Relaxed structures from a DFT study of the etch step (*N)2(*NH)Si(NH2) + HF(g) + HF(g) → (*N)(*NH)SiF(NH2) + *NH + HF(g) (HF breaking the Si-N back bond (to *N), with a second HF as the proton's relay) on amorphous Si3N4 with 4.3 NH2 and 4.3 NH per nm²

They can include metastable forms, forms that only their symmetry keeps from distorting, and reference structures, such as a clean host or a free molecule. Many lattices were held, and may come from another functional. Learned potentials proposed many of the starting structures, and made any amorphous part.

A slab (2 F, 30 H, 46 N and 31 Si atoms), relaxed in r2SCAN+rVV10 with the first 39 atoms held:
109
Lattice="10.7284 0 0 0.5929 10.8538 0 0 0 25" pbc="T T F"
H 2.188 4.547 6
H 5.754 2.33 6.18
H 10.494 4.261 6.169
H 3.997 7.335 6.398
H 6.981 8.052 6.418
H 3.483 2.948 6.589
H 6.258 10.457 6.727
H 5.228 4.859 6.786
Si 1.007 4.577 6.898
H 1.956 8.568 7.009
H 10.335 1.802 7.179
N 3.734 6.919 7.282
Si 5.192 1.868 7.478
N 3.711 2.662 7.536
N 8.811 6.255 7.483
H 2.967 10.382 7.474
N 5.474 0.144 7.553
H 8.732 0.884 7.606
H 11.187 8.916 7.608
N 0.959 6.191 7.706
Si 7.428 7.49 7.714
N 8.138 0.096 7.828
Si 4.791 5.75 7.882
Si 2.231 7.385 7.867
N 10.335 8.554 8.019
N 1.193 3.546 8.275
Si 10.277 6.88 8.401
N 3.258 10.443 8.433
Si 10.619 2.415 8.501
N 6.178 6.616 8.522
Si 6.697 0.455 8.707
N 6.376 2.136 8.839
Si 2.889 3.427 8.774
Si 9.291 9.658 8.783
Si 8.696 4.95 8.914
N 7.897 8.588 8.904
N 9.094 3.269 8.985
N 3.942 4.813 9.137
N 2.371 7.853 9.543
Si 2.255 0.795 9.611
N 0.535 1.133 9.56
Si 3.491 9.255 9.627
Si 7.502 3.032 9.827
N 9.796 5.968 9.783
N 7.269 4.737 9.88
N 3.073 2.259 10.009
N 4.982 8.626 10.019
Si 6.644 8.909 10.046
Si 6.427 6.198 10.217
N 9.63 10.526 10.319
N 7.081 10.537 10.351
Si 3.919 5.092 10.824
N 3.439 10.565 10.794
Si 10.517 0.261 10.899
Si 1.958 7.065 11.105
N 7.049 7.58 11.089
N 5.014 6.274 11.245
N 2.294 5.342 11.273
N 7.812 2.467 11.444
Si 10.022 5.746 11.441
Si 8.41 10.344 11.519
Si 3.614 2.462 11.646
N 4.623 3.778 11.597
Si 4.707 7.929 11.631
N 0.955 9.667 11.598
N 10.53 4.116 11.788
N 11.1 7.05 11.762
N 3.032 7.985 12.152
N 10.482 1.35 12.267
Si 9.46 2.783 12.274
Si 4.352 10.679 12.25
N 4.688 1.296 12.399
Si 1.439 4.27 12.402
Si 10.61 8.575 12.42
N 8.93 8.868 12.374
Si 6.509 1.824 12.545
H 5.105 4 12.469
N 8.692 5.997 12.487
N 2.2 2.705 12.614
Si 7.901 7.495 12.562
N 5.28 9.277 12.589
Si 2.122 9.35 12.841
N 7.385 0.411 12.906
Si 1.253 1.382 13.25
H 8.686 5.373 13.289
N 2.93 10.808 13.297
H 5.525 9.128 13.562
N 6.301 3.02 13.75
H 7.79 10.699 13.726
H 4.379 1.44 13.903
N 9.092 3.238 13.911
N 0.832 8.817 13.87
H 7.141 3.544 13.977
N 1.39 4.963 13.978
N 7.041 7.508 14.041
H 1.436 5.97 14.052
H 9.939 3.596 14.352
H 8.753 2.481 14.496
H 6.829 6.639 14.507
H 5.718 2.846 14.556
H 1.94 4.516 14.697
H 0.895 8.189 14.658
H 7.093 8.274 14.696
F 4.281 1.44 14.928
N 0.786 1.746 14.863
H 10.751 1.178 15.211
H 5.101 0.176 15.312
F 6.268 10.27 15.387
H 1.56 1.664 15.513

A slab (2 F, 30 H, 46 N and 31 Si atoms), relaxed in r2SCAN+rVV10 with the first 39 atoms held:
109
Lattice="10.7284 0 0 0.5929 10.8538 0 0 0 25" pbc="T T F"
H 2.188 4.547 6
H 5.754 2.33 6.18
H 10.494 4.261 6.169
H 3.997 7.335 6.398
H 6.981 8.052 6.418
H 3.483 2.948 6.589
H 6.258 10.457 6.727
H 5.228 4.859 6.786
Si 1.007 4.577 6.898
H 1.956 8.568 7.009
H 10.335 1.802 7.179
N 3.734 6.919 7.282
Si 5.192 1.868 7.478
N 3.711 2.662 7.536
N 8.811 6.255 7.483
H 2.967 10.382 7.474
N 5.474 0.144 7.553
H 8.732 0.884 7.606
H 11.187 8.916 7.608
N 0.959 6.191 7.706
Si 7.428 7.49 7.714
N 8.138 0.096 7.828
Si 4.791 5.75 7.882
Si 2.231 7.385 7.867
N 10.335 8.554 8.019
N 1.193 3.546 8.275
Si 10.277 6.88 8.401
N 3.258 10.443 8.433
Si 10.619 2.415 8.501
N 6.178 6.616 8.522
Si 6.697 0.455 8.707
N 6.376 2.136 8.839
Si 2.889 3.427 8.774
Si 9.291 9.658 8.783
Si 8.696 4.95 8.914
N 7.897 8.588 8.904
N 9.094 3.269 8.985
N 3.942 4.813 9.137
N 2.371 7.853 9.543
Si 2.248 0.791 9.609
N 0.532 1.133 9.563
Si 3.491 9.252 9.626
Si 7.506 3.035 9.822
N 9.796 5.966 9.782
N 7.267 4.736 9.877
N 3.074 2.252 10.004
N 4.979 8.62 10.019
Si 6.64 8.908 10.046
Si 6.427 6.199 10.218
N 9.627 10.533 10.318
N 7.075 10.538 10.351
Si 3.921 5.091 10.826
N 3.437 10.566 10.79
Si 10.515 0.261 10.907
Si 1.958 7.066 11.107
N 7.043 7.581 11.091
N 5.016 6.269 11.25
N 2.298 5.342 11.276
N 7.841 2.485 11.442
Si 10.018 5.748 11.442
Si 8.408 10.336 11.518
Si 3.582 2.477 11.637
N 4.622 3.766 11.592
Si 4.71 7.924 11.637
N 0.948 9.663 11.602
N 10.538 4.124 11.793
N 11.099 7.048 11.76
N 3.03 7.986 12.153
N 10.488 1.352 12.274
Si 9.482 2.793 12.282
Si 4.315 10.646 12.259
N 4.658 1.292 12.423
Si 1.442 4.281 12.414
Si 10.6 8.57 12.419
N 8.924 8.861 12.359
H 5.088 3.98 12.477
N 8.684 5.993 12.482
Si 6.596 1.851 12.556
N 2.193 2.708 12.618
Si 7.894 7.493 12.571
N 5.276 9.275 12.587
N 7.397 0.409 12.904
Si 2.105 9.339 12.855
Si 1.251 1.38 13.268
H 8.682 5.376 13.289
N 2.912 10.799 13.299
H 4.49 1.431 13.495
H 5.562 9.196 13.559
H 7.727 10.71 13.719
N 6.272 2.997 13.768
N 9.095 3.24 13.914
N 0.814 8.807 13.872
H 7.075 3.552 14.044
N 1.397 4.969 13.986
H 1.432 5.975 14.072
N 7.078 7.516 14.061
H 9.931 3.614 14.364
H 8.752 2.488 14.504
H 5.691 2.695 14.549
H 6.761 6.671 14.509
H 1.926 4.514 14.715
H 0.858 8.201 14.678
H 6.997 8.327 14.66
N 0.813 1.752 14.881
F 4.454 1.329 15.004
H 5.125 0.28 15.145
F 6.316 10.26 15.127
H 10.758 1.222 15.244
H 1.598 1.635 15.516

A slab (2 F, 30 H, 46 N and 31 Si atoms), relaxed in r2SCAN+rVV10 with the first 39 atoms held:
109
Lattice="10.7284 0 0 0.5929 10.8538 0 0 0 25" pbc="T T F"
H 2.188 4.547 6
H 5.754 2.33 6.18
H 10.494 4.261 6.169
H 3.997 7.335 6.398
H 6.981 8.052 6.418
H 3.483 2.948 6.589
H 6.258 10.457 6.727
H 5.228 4.859 6.786
Si 1.007 4.577 6.898
H 1.956 8.568 7.009
H 10.335 1.802 7.179
N 3.734 6.919 7.282
Si 5.192 1.868 7.478
N 3.711 2.662 7.536
N 8.811 6.255 7.483
H 2.967 10.382 7.474
N 5.474 0.144 7.553
H 8.732 0.884 7.606
H 11.187 8.916 7.608
N 0.959 6.191 7.706
Si 7.428 7.49 7.714
N 8.138 0.096 7.828
Si 4.791 5.75 7.882
Si 2.231 7.385 7.867
N 10.335 8.554 8.019
N 1.193 3.546 8.275
Si 10.277 6.88 8.401
N 3.258 10.443 8.433
Si 10.619 2.415 8.501
N 6.178 6.616 8.522
Si 6.697 0.455 8.707
N 6.376 2.136 8.839
Si 2.889 3.427 8.774
Si 9.291 9.658 8.783
Si 8.696 4.95 8.914
N 7.897 8.588 8.904
N 9.094 3.269 8.985
N 3.942 4.813 9.137
N 2.371 7.853 9.543
Si 2.246 0.784 9.607
N 0.537 1.135 9.563
Si 3.495 9.253 9.624
N 9.792 5.971 9.783
Si 7.505 3.016 9.881
N 7.272 4.734 9.893
N 3.074 2.238 9.981
N 4.983 8.617 10.002
Si 6.645 8.914 10.047
Si 6.425 6.19 10.216
N 9.65 10.527 10.301
N 7.082 10.539 10.362
Si 3.916 5.098 10.821
N 3.452 10.569 10.8
Si 10.522 0.275 10.908
Si 1.962 7.071 11.099
N 7.03 7.581 11.101
N 2.296 5.354 11.265
N 5.015 6.272 11.255
Si 10.042 5.742 11.436
N 7.846 2.467 11.5
Si 8.433 10.372 11.491
Si 3.578 2.48 11.594
N 4.601 3.767 11.556
Si 4.708 7.931 11.618
N 0.963 9.68 11.607
N 11.107 7.057 11.744
N 10.56 4.123 11.791
N 3.034 7.993 12.15
N 10.494 1.358 12.277
Si 9.464 2.798 12.286
N 8.945 8.87 12.341
Si 4.31 10.649 12.286
H 5.114 3.939 12.428
Si 1.458 4.281 12.404
Si 10.616 8.574 12.4
N 4.633 1.314 12.463
N 8.715 6.005 12.494
Si 7.927 7.504 12.537
N 2.198 2.699 12.59
N 5.265 9.278 12.586
N 7.527 0.403 12.916
Si 6.593 1.82 12.897
Si 2.108 9.343 12.861
Si 1.247 1.396 13.258
H 7.042 4.097 13.255
H 8.775 5.409 13.32
N 2.911 10.805 13.326
H 4.338 1.573 13.419
H 5.77 9.124 13.455
N 6.387 3.393 13.568
H 8.023 10.647 13.718
N 9.155 3.321 13.914
N 0.818 8.791 13.872
N 1.49 4.984 13.973
H 1.692 5.97 14.049
N 7.062 7.639 14.034
H 6.509 6.843 14.331
H 10.037 3.504 14.39
H 8.589 2.746 14.526
F 6.006 1.237 14.57
H 6.177 3.476 14.552
H 0.885 8.119 14.623
H 1.937 4.454 14.708
H 7.612 7.966 14.819
N 0.824 1.814 14.866
H 10.769 1.304 15.254
H 4.802 1.752 15.266
H 1.613 1.75 15.503
F 3.948 2.156 15.468

A slab (2 F, 30 H, 46 N and 31 Si atoms), relaxed in r2SCAN+rVV10 with the first 39 atoms held:
109
Lattice="10.7284 0 0 0.5929 10.8538 0 0 0 25" pbc="T T F"
H 2.188 4.547 6
H 5.754 2.33 6.18
H 10.494 4.261 6.169
H 3.997 7.335 6.398
H 6.981 8.052 6.418
H 3.483 2.948 6.589
H 6.258 10.457 6.727
H 5.228 4.859 6.786
Si 1.007 4.577 6.898
H 1.956 8.568 7.009
H 10.335 1.802 7.179
N 3.734 6.919 7.282
Si 5.192 1.868 7.478
N 3.711 2.662 7.536
N 8.811 6.255 7.483
H 2.967 10.382 7.474
N 5.474 0.144 7.553
H 8.732 0.884 7.606
H 11.187 8.916 7.608
N 0.959 6.191 7.706
Si 7.428 7.49 7.714
N 8.138 0.096 7.828
Si 4.791 5.75 7.882
Si 2.231 7.385 7.867
N 10.335 8.554 8.019
N 1.193 3.546 8.275
Si 10.277 6.88 8.401
N 3.258 10.443 8.433
Si 10.619 2.415 8.501
N 6.178 6.616 8.522
Si 6.697 0.455 8.707
N 6.376 2.136 8.839
Si 2.889 3.427 8.774
Si 9.291 9.658 8.783
Si 8.696 4.95 8.914
N 7.897 8.588 8.904
N 9.094 3.269 8.985
N 3.942 4.813 9.137
N 2.371 7.853 9.543
Si 2.246 0.784 9.607
N 0.538 1.136 9.565
Si 3.495 9.254 9.624
N 9.794 5.967 9.783
Si 7.506 3.016 9.881
N 7.272 4.734 9.893
N 3.077 2.236 9.979
N 4.983 8.617 10.004
Si 6.645 8.914 10.048
Si 6.425 6.19 10.216
N 9.65 10.529 10.3
N 7.082 10.539 10.361
Si 3.916 5.098 10.82
N 3.451 10.568 10.801
Si 10.522 0.277 10.909
Si 1.96 7.073 11.096
N 7.03 7.581 11.102
N 2.295 5.357 11.265
N 5.015 6.271 11.256
Si 10.042 5.742 11.438
N 7.846 2.469 11.502
Si 8.433 10.373 11.49
Si 3.579 2.479 11.591
N 4.6 3.767 11.554
Si 4.707 7.931 11.619
N 0.962 9.684 11.61
N 11.104 7.063 11.733
N 10.561 4.124 11.804
N 3.032 7.991 12.152
N 10.492 1.359 12.279
Si 9.462 2.798 12.29
N 8.944 8.872 12.339
Si 4.306 10.648 12.288
H 5.114 3.939 12.426
Si 1.464 4.285 12.404
Si 10.616 8.575 12.397
N 4.631 1.314 12.464
N 8.714 6.006 12.494
Si 7.928 7.506 12.537
N 2.197 2.697 12.58
N 5.262 9.277 12.589
N 7.526 0.404 12.915
Si 6.591 1.82 12.899
Si 2.105 9.341 12.864
Si 1.247 1.399 13.254
H 7.038 4.099 13.254
H 8.782 5.42 13.326
N 2.907 10.804 13.329
H 4.334 1.575 13.419
H 5.77 9.124 13.456
N 6.383 3.395 13.567
H 8.024 10.647 13.716
N 9.148 3.31 13.921
N 0.816 8.78 13.872
N 1.525 5.021 13.959
H 1.922 5.949 14.014
N 7.068 7.645 14.037
H 6.526 6.846 14.344
H 10.029 3.47 14.406
H 8.572 2.734 14.522
H 6.169 3.481 14.549
F 6.009 1.238 14.571
H 0.891 8.07 14.589
H 1.834 4.444 14.729
H 7.62 7.984 14.816
N 0.837 1.84 14.862
H 10.79 1.327 15.265
H 4.802 1.747 15.266
H 1.636 1.775 15.487
F 3.948 2.148 15.467

A slab (2 F, 30 H, 46 N and 31 Si atoms), relaxed in r2SCAN+rVV10 with the first 39 atoms held:
109
Lattice="10.7284 0 0 0.5929 10.8538 0 0 0 25" pbc="T T F"
H 2.188 4.547 6
H 5.754 2.33 6.18
H 10.494 4.261 6.169
H 3.997 7.335 6.398
H 6.981 8.052 6.418
H 3.483 2.948 6.589
H 6.258 10.457 6.727
H 5.228 4.859 6.786
Si 1.007 4.577 6.898
H 1.956 8.568 7.009
H 10.335 1.802 7.179
N 3.734 6.919 7.282
Si 5.192 1.868 7.478
N 3.711 2.662 7.536
N 8.811 6.255 7.483
H 2.967 10.382 7.474
N 5.474 0.144 7.553
H 8.732 0.884 7.606
H 11.187 8.916 7.608
N 0.959 6.191 7.706
Si 7.428 7.49 7.714
N 8.138 0.096 7.828
Si 4.791 5.75 7.882
Si 2.231 7.385 7.867
N 10.335 8.554 8.019
N 1.193 3.546 8.275
Si 10.277 6.88 8.401
N 3.258 10.443 8.433
Si 10.619 2.415 8.501
N 6.178 6.616 8.522
Si 6.697 0.455 8.707
N 6.376 2.136 8.839
Si 2.889 3.427 8.774
Si 9.291 9.658 8.783
Si 8.696 4.95 8.914
N 7.897 8.588 8.904
N 9.094 3.269 8.985
N 3.942 4.813 9.137
N 2.371 7.853 9.543
N 0.519 1.101 9.513
Si 2.235 0.782 9.605
Si 3.484 9.256 9.626
N 9.795 5.962 9.786
Si 7.529 3.017 9.875
N 7.27 4.733 9.9
N 3.023 2.244 10.001
N 4.974 8.624 10.029
Si 6.643 8.915 10.052
Si 6.423 6.194 10.211
N 7.073 10.54 10.344
N 9.63 10.544 10.312
Si 3.933 5.082 10.832
N 3.363 10.538 10.812
Si 10.542 0.237 10.871
Si 1.947 7.082 11.101
N 7.066 7.568 11.076
N 2.317 5.377 11.286
N 5.025 6.271 11.263
Si 10.037 5.78 11.438
N 8.1 2.569 11.466
Si 8.385 10.452 11.501
Si 3.586 2.441 11.622
N 4.582 3.745 11.558
Si 4.669 7.923 11.634
N 0.922 9.652 11.617
N 11.084 7.081 11.752
N 10.623 4.21 11.866
Si 9.692 2.792 12.101
N 10.644 1.362 12.192
N 2.999 7.982 12.172
H 5.25 3.836 12.341
Si 4.242 10.63 12.296
N 4.494 1.217 12.374
Si 10.553 8.595 12.412
N 8.885 8.937 12.379
Si 1.528 4.331 12.456
N 8.705 6.036 12.513
Si 7.895 7.548 12.54
N 5.231 9.253 12.601
N 2.216 2.756 12.651
H 6.974 4.501 12.826
N 7.51 0.538 12.895
Si 2.055 9.315 12.88
Si 7.434 2.22 13.216
Si 1.324 1.393 13.269
H 4.628 1.516 13.342
N 6.575 3.728 13.351
H 8.932 5.681 13.436
N 2.854 10.748 13.379
H 5.605 9.092 13.528
H 8.006 10.797 13.709
N 9.081 2.757 13.818
N 0.751 8.781 13.888
N 1.489 4.988 14.059
H 1.304 5.985 14.107
N 7.068 7.602 14.053
H 9.007 3.647 14.299
H 6.248 4.011 14.264
H 9.693 2.147 14.391
H 6.589 6.795 14.424
H 2.328 4.793 14.595
H 0.801 8.134 14.661
F 6.83 1.826 14.822
H 7.432 8.187 14.791
N 0.77 1.739 14.876
H 5.407 2.119 15.241
H 1.093 2.626 15.248
F 4.48 2.337 15.333
H 0.978 1.004 15.539

A slab (2 F, 30 H, 46 N and 31 Si atoms), relaxed in r2SCAN+rVV10 with the first 39 atoms held:
109
Lattice="10.7284 0 0 0.5929 10.8538 0 0 0 25" pbc="T T F"
H 2.188 4.547 6
H 5.754 2.33 6.18
H 10.494 4.261 6.169
H 3.997 7.335 6.398
H 6.981 8.052 6.418
H 3.483 2.948 6.589
H 6.258 10.457 6.727
H 5.228 4.859 6.786
Si 1.007 4.577 6.898
H 1.956 8.568 7.009
H 10.335 1.802 7.179
N 3.734 6.919 7.282
Si 5.192 1.868 7.478
N 3.711 2.662 7.536
N 8.811 6.255 7.483
H 2.967 10.382 7.474
N 5.474 0.144 7.553
H 8.732 0.884 7.606
H 11.187 8.916 7.608
N 0.959 6.191 7.706
Si 7.428 7.49 7.714
N 8.138 0.096 7.828
Si 4.791 5.75 7.882
Si 2.231 7.385 7.867
N 10.335 8.554 8.019
N 1.193 3.546 8.275
Si 10.277 6.88 8.401
N 3.258 10.443 8.433
Si 10.619 2.415 8.501
N 6.178 6.616 8.522
Si 6.697 0.455 8.707
N 6.376 2.136 8.839
Si 2.889 3.427 8.774
Si 9.291 9.658 8.783
Si 8.696 4.95 8.914
N 7.897 8.588 8.904
N 9.094 3.269 8.985
N 3.942 4.813 9.137
N 2.371 7.853 9.543
Si 2.255 0.795 9.611
N 0.535 1.133 9.56
Si 3.491 9.255 9.627
Si 7.502 3.032 9.827
N 9.796 5.967 9.783
N 7.269 4.737 9.88
N 3.073 2.258 10.009
N 4.982 8.625 10.019
Si 6.643 8.909 10.045
Si 6.427 6.198 10.217
N 9.631 10.524 10.319
N 7.082 10.536 10.351
Si 3.919 5.092 10.824
N 3.437 10.565 10.795
Si 10.517 0.26 10.898
Si 1.958 7.065 11.105
N 7.049 7.58 11.089
N 5.015 6.274 11.246
N 2.294 5.342 11.273
N 7.812 2.467 11.444
Si 10.023 5.746 11.441
Si 8.41 10.342 11.519
Si 3.614 2.462 11.645
N 4.624 3.777 11.596
Si 4.707 7.929 11.631
N 0.955 9.668 11.6
N 10.531 4.116 11.787
N 11.1 7.05 11.761
N 3.032 7.985 12.151
N 10.481 1.35 12.266
Si 9.459 2.783 12.272
Si 4.352 10.68 12.25
N 4.688 1.295 12.398
Si 1.439 4.27 12.401
Si 10.611 8.574 12.42
N 8.931 8.866 12.374
Si 6.507 1.824 12.544
H 5.105 3.999 12.468
N 8.692 5.997 12.487
N 2.199 2.703 12.612
Si 7.901 7.494 12.562
N 5.279 9.277 12.589
Si 2.122 9.35 12.842
N 7.383 0.41 12.905
Si 1.252 1.381 13.249
H 8.682 5.37 13.286
N 2.93 10.808 13.297
H 5.532 9.128 13.559
N 6.3 3.019 13.749
H 7.788 10.701 13.727
H 4.374 1.441 13.913
N 9.09 3.238 13.909
N 0.833 8.813 13.87
H 7.14 3.543 13.976
N 1.393 4.962 13.977
N 7.039 7.509 14.041
H 1.459 5.968 14.053
H 9.937 3.598 14.351
H 8.75 2.482 14.495
H 6.817 6.64 14.502
H 5.717 2.847 14.555
H 1.918 4.501 14.705
H 0.896 8.181 14.656
H 7.097 8.272 14.698
F 4.278 1.441 14.934
N 0.786 1.745 14.862
H 10.739 1.189 15.204
H 5.114 0.182 15.313
F 6.288 10.28 15.381
H 1.557 1.643 15.514

A slab (2 F, 30 H, 46 N and 31 Si atoms), relaxed in r2SCAN+rVV10 with the first 39 atoms held:
109
Lattice="10.7284 0 0 0.5929 10.8538 0 0 0 25" pbc="T T F"
H 2.188 4.547 6
H 5.754 2.33 6.18
H 10.494 4.261 6.169
H 3.997 7.335 6.398
H 6.981 8.052 6.418
H 3.483 2.948 6.589
H 6.258 10.457 6.727
H 5.228 4.859 6.786
Si 1.007 4.577 6.898
H 1.956 8.568 7.009
H 10.335 1.802 7.179
N 3.734 6.919 7.282
Si 5.192 1.868 7.478
N 3.711 2.662 7.536
N 8.811 6.255 7.483
H 2.967 10.382 7.474
N 5.474 0.144 7.553
H 8.732 0.884 7.606
H 11.187 8.916 7.608
N 0.959 6.191 7.706
Si 7.428 7.49 7.714
N 8.138 0.096 7.828
Si 4.791 5.75 7.882
Si 2.231 7.385 7.867
N 10.335 8.554 8.019
N 1.193 3.546 8.275
Si 10.277 6.88 8.401
N 3.258 10.443 8.433
Si 10.619 2.415 8.501
N 6.178 6.616 8.522
Si 6.697 0.455 8.707
N 6.376 2.136 8.839
Si 2.889 3.427 8.774
Si 9.291 9.658 8.783
Si 8.696 4.95 8.914
N 7.897 8.588 8.904
N 9.094 3.269 8.985
N 3.942 4.813 9.137
N 2.371 7.853 9.543
Si 2.258 0.796 9.611
N 0.538 1.133 9.557
Si 3.488 9.257 9.63
Si 7.502 3.032 9.828
N 9.793 5.971 9.78
N 7.27 4.738 9.883
N 3.084 2.255 10.003
N 4.98 8.629 10.02
Si 6.642 8.912 10.044
Si 6.426 6.199 10.216
N 9.635 10.525 10.318
N 7.085 10.537 10.351
Si 3.923 5.088 10.826
N 3.433 10.567 10.8
Si 10.524 0.259 10.899
Si 1.959 7.064 11.109
N 7.043 7.583 11.09
N 5.014 6.274 11.246
N 2.3 5.338 11.285
N 7.815 2.466 11.445
Si 10.015 5.75 11.435
Si 8.414 10.341 11.517
Si 3.62 2.46 11.642
N 4.634 3.774 11.597
Si 4.708 7.93 11.631
N 0.954 9.662 11.6
N 10.514 4.121 11.777
N 11.097 7.046 11.759
N 3.033 7.985 12.151
N 10.497 1.354 12.259
Si 9.465 2.767 12.267
Si 4.345 10.681 12.259
N 4.688 1.293 12.401
Si 1.423 4.249 12.375
Si 10.609 8.572 12.421
N 8.93 8.863 12.371
H 5.119 3.996 12.467
N 8.693 6.004 12.49
Si 6.513 1.818 12.55
N 2.196 2.704 12.587
Si 7.895 7.5 12.563
N 5.274 9.279 12.594
Si 2.116 9.343 12.847
N 7.391 0.406 12.902
Si 1.261 1.378 13.273
H 8.622 5.351 13.261
N 2.921 10.802 13.312
H 5.533 9.129 13.562
H 7.843 10.71 13.741
N 6.317 3.012 13.761
H 4.406 1.403 13.926
N 9.135 3.203 13.92
N 0.83 8.799 13.867
H 7.198 3.456 14.019
N 1.298 4.857 14
N 7.036 7.507 14.042
H 1.019 5.83 14.074
H 9.905 3.763 14.283
H 8.988 2.418 14.548
H 6.803 6.637 14.496
H 5.742 2.814 14.567
H 2.126 4.713 14.567
H 0.89 8.202 14.678
H 7.08 8.271 14.698
F 4.343 1.37 14.948
N 0.855 1.616 14.917
H 0.663 2.557 15.231
H 5.182 0.125 15.323
F 6.347 10.217 15.406
H 1.519 1.179 15.543

A slab (2 F, 30 H, 46 N and 31 Si atoms), relaxed in r2SCAN+rVV10 with the first 39 atoms held:
109
Lattice="10.7284 0 0 0.5929 10.8538 0 0 0 25" pbc="T T F"
H 2.188 4.547 6
H 5.754 2.33 6.18
H 10.494 4.261 6.169
H 3.997 7.335 6.398
H 6.981 8.052 6.418
H 3.483 2.948 6.589
H 6.258 10.457 6.727
H 5.228 4.859 6.786
Si 1.007 4.577 6.898
H 1.956 8.568 7.009
H 10.335 1.802 7.179
N 3.734 6.919 7.282
Si 5.192 1.868 7.478
N 3.711 2.662 7.536
N 8.811 6.255 7.483
H 2.967 10.382 7.474
N 5.474 0.144 7.553
H 8.732 0.884 7.606
H 11.187 8.916 7.608
N 0.959 6.191 7.706
Si 7.428 7.49 7.714
N 8.138 0.096 7.828
Si 4.791 5.75 7.882
Si 2.231 7.385 7.867
N 10.335 8.554 8.019
N 1.193 3.546 8.275
Si 10.277 6.88 8.401
N 3.258 10.443 8.433
Si 10.619 2.415 8.501
N 6.178 6.616 8.522
Si 6.697 0.455 8.707
N 6.376 2.136 8.839
Si 2.889 3.427 8.774
Si 9.291 9.658 8.783
Si 8.696 4.95 8.914
N 7.897 8.588 8.904
N 9.094 3.269 8.985
N 3.942 4.813 9.137
N 2.371 7.853 9.543
Si 2.249 0.797 9.609
N 0.532 1.133 9.559
Si 3.48 9.254 9.631
Si 7.496 3.032 9.836
N 9.799 5.969 9.785
N 7.272 4.74 9.88
N 3.064 2.259 9.999
N 4.98 8.649 10.02
Si 6.646 8.914 10.039
Si 6.431 6.199 10.217
N 7.098 10.531 10.34
N 9.637 10.517 10.321
Si 3.917 5.095 10.822
N 3.382 10.558 10.823
Si 10.512 0.269 10.892
Si 1.962 7.055 11.098
N 7.025 7.594 11.104
N 5.014 6.275 11.231
N 2.286 5.339 11.255
Si 10.02 5.756 11.447
N 7.789 2.478 11.461
Si 8.413 10.338 11.524
Si 3.645 2.455 11.621
N 4.612 3.799 11.615
Si 4.748 7.925 11.63
N 0.966 9.693 11.621
N 10.52 4.124 11.807
N 11.107 7.06 11.766
N 3.056 7.972 12.133
N 4.754 1.275 12.195
Si 4.459 10.695 12.166
N 10.463 1.365 12.256
Si 9.418 2.8 12.279
Si 1.441 4.271 12.391
Si 10.619 8.582 12.435
N 8.944 8.858 12.366
Si 6.464 1.785 12.548
H 5.082 4 12.498
N 8.688 6.003 12.484
N 2.209 2.7 12.585
Si 7.899 7.501 12.581
N 5.289 9.276 12.586
Si 2.152 9.309 12.805
N 7.38 0.395 12.902
Si 1.21 1.446 13.213
H 8.636 5.354 13.263
N 2.986 10.811 13.303
H 5.629 9.254 13.547
H 7.729 10.693 13.721
N 6.165 2.891 13.821
N 9.042 3.216 13.919
N 0.88 8.816 13.872
N 1.42 4.936 13.975
H 1.373 5.941 14.069
N 7.088 7.508 14.07
H 6.948 3.404 14.205
H 2.765 0.006 14.297
H 9.871 3.576 14.388
H 8.683 2.45 14.479
H 5.507 2.585 14.528
H 6.788 6.652 14.509
H 2.032 4.532 14.669
H 0.946 8.183 14.656
H 6.933 8.322 14.654
N 0.817 1.694 14.849
F 6.264 10.144 15.084
H 10.768 1.154 15.207
H 5.325 10.705 15.33
F 3.726 0.42 15.481
H 1.594 1.647 15.5
